Relaxed structures: P-3m1 Ge2Sb2Te5(0001) on I4/mcm SrS2(100)

6 cells of Ge2Sb2Te5(0001) on 2 of SrS2(100), with [1-100] along [001]; the film is strained by +3.9% and −4.1% in the plane and +0.7% along its normal. The learned potential PET-MAD placed the film on the substrate, for up to three pairs of terminations. DFT then relaxed up to 6 Å on each side of the interface, with the rest of the substrate held and the rest of the film rigid, and the same atoms of each slab alone.

The interface (24 Ge, 48 S, 24 Sb, 24 Sr and 60 Te atoms), relaxed in r2SCAN+rVV10:
180
Lattice="0 7.6353 0 -12.2057 0 0 0 0 64.8" pbc="T T F"
S -11.313 0 6.85
S -5.211 0 6.85
S -6.989 3.818 6.85
S -0.886 3.818 6.85
Sr -9.152 1.91 7.746
Sr -3.05 1.91 7.746
Sr -9.149 5.727 7.745
Sr -3.046 5.727 7.745
S -6.763 0 8.281
S -0.66 0 8.281
S -11.539 3.82 8.285
S -5.436 3.82 8.285
S -9.854 0.002 9.966
S -3.752 0.002 9.966
S -8.451 3.818 9.968
S -2.348 3.818 9.968
Sr -12.202 1.909 10.664
Sr -6.099 1.909 10.664
Sr -6.103 5.726 10.665
Sr 0 5.726 10.665
S -8.374 0.003 11.47
S -2.271 0.003 11.47
S -9.931 3.819 11.47
S -3.828 3.819 11.47
S -11.462 0 13.001
S -5.359 0 13.001
S -6.846 3.818 13.001
S -0.743 3.818 13.001
Sr -9.154 1.909 13.744
Sr -3.051 1.909 13.744
Sr -9.154 5.727 13.744
Sr -3.051 5.727 13.744
S -6.846 0 14.487
S -0.743 0 14.487
S -11.462 3.818 14.487
S -5.359 3.818 14.487
S -9.898 0 16.052
S -3.795 0 16.052
S -8.411 3.818 16.052
S -2.308 3.818 16.052
Sr -6.103 1.909 16.795
Sr 0 1.909 16.795
Sr -6.103 5.727 16.795
Sr 0 5.727 16.795
S -8.411 0 17.539
S -2.308 0 17.539
S -9.898 3.818 17.539
S -3.795 3.818 17.539
S -11.45 0 19.075
S -5.337 0.002 19.07
S -6.862 3.812 19.067
S -0.76 3.825 19.076
Sr -9.155 1.907 19.855
Sr -3.05 1.913 19.87
Sr -9.152 5.727 19.866
Sr -3.051 5.728 19.861
S -6.806 0.002 20.585
S -0.711 0.005 20.592
S -11.5 3.847 20.594
S -5.396 3.796 20.586
S -3.782 0.005 22.213
S -8.41 3.783 22.192
S -2.313 3.852 22.216
S -9.895 7.633 22.194
Sr -12.188 1.935 22.793
Sr -6.109 1.884 22.838
Sr -6.101 5.708 22.779
Sr -0.009 5.756 22.853
S -2.227 0.116 23.638
S -9.966 3.84 23.613
S -3.905 3.834 23.598
S -8.319 7.549 23.592
Te -4.75 1.85 26.217
Te -8.838 1.974 26.212
Te -0.654 1.959 26.236
Te -6.779 5.697 26.247
Te -2.678 5.724 26.191
Te -10.871 5.813 26.219
Sb -6.777 3.302 27.922
Sb -10.828 3.378 27.909
Sb -4.739 7.148 27.935
Sb -0.698 7.139 27.886
Sb -2.712 3.443 28.005
Sb -8.813 7.285 27.997
Te -6.766 0.767 29.942
Te -10.843 0.808 29.956
Te -2.724 0.789 30.002
Te -8.804 4.61 29.972
Te -4.743 4.588 29.972
Te -0.692 4.62 29.957
Ge -8.811 2.335 31.65
Ge -4.743 2.335 31.65
Ge -0.674 2.335 31.65
Ge -10.845 6.153 31.65
Ge -6.777 6.153 31.65
Ge -2.708 6.153 31.65
Te -10.848 3.403 33.402
Te -6.78 3.403 33.402
Te -2.711 3.403 33.402
Te -8.814 7.221 33.402
Te -4.745 7.221 33.402
Te -0.677 7.221 33.402
Ge -10.847 1.061 35.12
Ge -6.778 1.061 35.12
Ge -2.71 1.061 35.12
Ge -8.813 4.879 35.12
Ge -4.744 4.879 35.12
Ge -0.675 4.879 35.12
Te -8.816 2.183 36.8
Te -4.747 2.183 36.8
Te -0.679 2.183 36.8
Te -10.85 6.001 36.8
Te -6.782 6.001 36.8
Te -2.713 6.001 36.8
Sb -10.846 3.617 38.844
Sb -6.778 3.617 38.844
Sb -2.709 3.617 38.844
Sb -8.812 7.435 38.844
Sb -4.743 7.435 38.844
Sb -0.675 7.435 38.844
Te -10.846 0.997 40.556
Te -6.777 0.997 40.556
Te -2.709 0.997 40.556
Te -8.812 4.815 40.556
Te -4.743 4.815 40.556
Te -0.675 4.815 40.556
Te -8.817 2.091 43.696
Te -4.749 2.091 43.696
Te -0.68 2.091 43.696
Te -10.852 5.909 43.696
Te -6.783 5.909 43.696
Te -2.715 5.909 43.696
Sb -10.85 3.491 45.398
Sb -6.781 3.491 45.398
Sb -2.712 3.491 45.398
Sb -8.815 7.309 45.398
Sb -4.747 7.309 45.398
Sb -0.678 7.309 45.398
Te -10.848 0.869 47.432
Te -6.779 0.869 47.432
Te -2.711 0.869 47.432
Te -8.813 4.686 47.432
Te -4.745 4.686 47.432
Te -0.676 4.686 47.432
Ge -8.811 2.335 49.092
Ge -4.743 2.335 49.092
Ge -0.674 2.335 49.092
Ge -10.845 6.153 49.092
Ge -6.777 6.153 49.092
Ge -2.708 6.153 49.092
Te -10.848 3.403 50.845
Te -6.78 3.403 50.845
Te -2.711 3.403 50.845
Te -8.814 7.221 50.845
Te -4.745 7.221 50.845
Te -0.677 7.221 50.845
Ge -10.847 1.061 52.562
Ge -6.778 1.061 52.562
Ge -2.71 1.061 52.562
Ge -8.813 4.879 52.562
Ge -4.744 4.879 52.562
Ge -0.675 4.879 52.562
Te -8.814 2.246 54.225
Te -4.745 2.246 54.225
Te -0.676 2.246 54.225
Te -10.848 6.064 54.225
Te -6.779 6.064 54.225
Te -2.711 6.064 54.225
Sb -10.842 3.745 56.263
Sb -6.773 3.745 56.263
Sb -2.705 3.745 56.263
Sb -8.808 7.562 56.263
Sb -4.739 7.562 56.263
Sb -0.67 7.562 56.263
Te -10.846 1.128 57.977
Te -6.777 1.128 57.977
Te -2.709 1.128 57.977
Te -8.812 4.945 57.977
Te -4.743 4.945 57.977
Te -0.674 4.945 57.977

The strained slab of P-3m1 Ge2Sb2Te5(0001) alone (24 Ge, 24 Sb and 60 Te atoms), relaxed in r2SCAN+rVV10:
108
Lattice="0 7.6353 0 -12.2057 0 0 0 0 44.8" pbc="T T F"
Te -8.812 1.921 6.544
Te -4.743 1.921 6.544
Te -0.675 1.921 6.544
Te -10.846 5.738 6.544
Te -6.778 5.738 6.544
Te -2.709 5.738 6.544
Sb -10.847 3.351 8.246
Sb -6.778 3.351 8.246
Sb -2.709 3.351 8.246
Sb -8.812 7.168 8.246
Sb -4.744 7.168 8.246
Sb -0.675 7.168 8.246
Te -10.848 0.787 10.255
Te -6.779 0.787 10.255
Te -2.711 0.787 10.255
Te -8.813 4.604 10.255
Te -4.745 4.605 10.255
Te -0.676 4.605 10.255
Ge -8.81 2.328 11.93
Ge -4.742 2.328 11.93
Ge -0.673 2.328 11.93
Ge -10.844 6.145 11.93
Ge -6.776 6.145 11.93
Ge -2.707 6.145 11.93
Te -10.847 3.395 13.682
Te -6.779 3.395 13.682
Te -2.71 3.395 13.682
Te -8.813 7.213 13.682
Te -4.744 7.213 13.682
Te -0.676 7.213 13.682
Ge -10.846 1.054 15.399
Ge -6.777 1.054 15.399
Ge -2.709 1.054 15.399
Ge -8.812 4.871 15.399
Ge -4.743 4.871 15.399
Ge -0.674 4.871 15.399
Te -8.815 2.175 17.08
Te -4.746 2.175 17.08
Te -0.678 2.175 17.08
Te -10.849 5.993 17.08
Te -6.781 5.993 17.08
Te -2.712 5.993 17.08
Sb -10.845 3.61 19.124
Sb -6.777 3.61 19.124
Sb -2.708 3.61 19.124
Sb -8.811 7.427 19.124
Sb -4.742 7.427 19.124
Sb -0.674 7.427 19.124
Te -10.845 0.99 20.836
Te -6.776 0.99 20.836
Te -2.708 0.99 20.836
Te -8.811 4.807 20.836
Te -4.742 4.807 20.836
Te -0.673 4.807 20.836
Te -8.816 2.084 23.976
Te -4.748 2.084 23.976
Te -0.679 2.084 23.976
Te -10.851 5.902 23.976
Te -6.782 5.902 23.976
Te -2.714 5.902 23.976
Sb -10.848 3.483 25.677
Sb -6.78 3.483 25.677
Sb -2.711 3.483 25.677
Sb -8.814 7.301 25.677
Sb -4.746 7.301 25.677
Sb -0.677 7.301 25.677
Te -10.847 0.861 27.712
Te -6.778 0.861 27.712
Te -2.71 0.861 27.712
Te -8.812 4.679 27.712
Te -4.744 4.679 27.712
Te -0.675 4.679 27.712
Ge -8.81 2.328 29.372
Ge -4.742 2.328 29.372
Ge -0.673 2.328 29.372
Ge -10.844 6.145 29.372
Ge -6.776 6.145 29.372
Ge -2.707 6.145 29.372
Te -10.847 3.395 31.124
Te -6.779 3.395 31.124
Te -2.71 3.395 31.124
Te -8.813 7.213 31.124
Te -4.744 7.213 31.124
Te -0.676 7.213 31.124
Ge -10.846 1.054 32.842
Ge -6.777 1.054 32.842
Ge -2.709 1.054 32.842
Ge -8.812 4.871 32.842
Ge -4.743 4.871 32.842
Ge -0.674 4.871 32.842
Te -8.812 2.238 34.505
Te -4.744 2.238 34.505
Te -0.675 2.238 34.505
Te -10.847 6.056 34.505
Te -6.778 6.056 34.505
Te -2.71 6.056 34.505
Sb -10.841 3.737 36.543
Sb -6.772 3.737 36.543
Sb -2.704 3.737 36.543
Sb -8.806 7.555 36.543
Sb -4.738 7.555 36.543
Sb -0.669 7.555 36.543
Te -10.845 1.12 38.256
Te -6.776 1.12 38.256
Te -2.708 1.12 38.256
Te -8.81 4.938 38.256
Te -4.742 4.938 38.256
Te -0.673 4.938 38.256
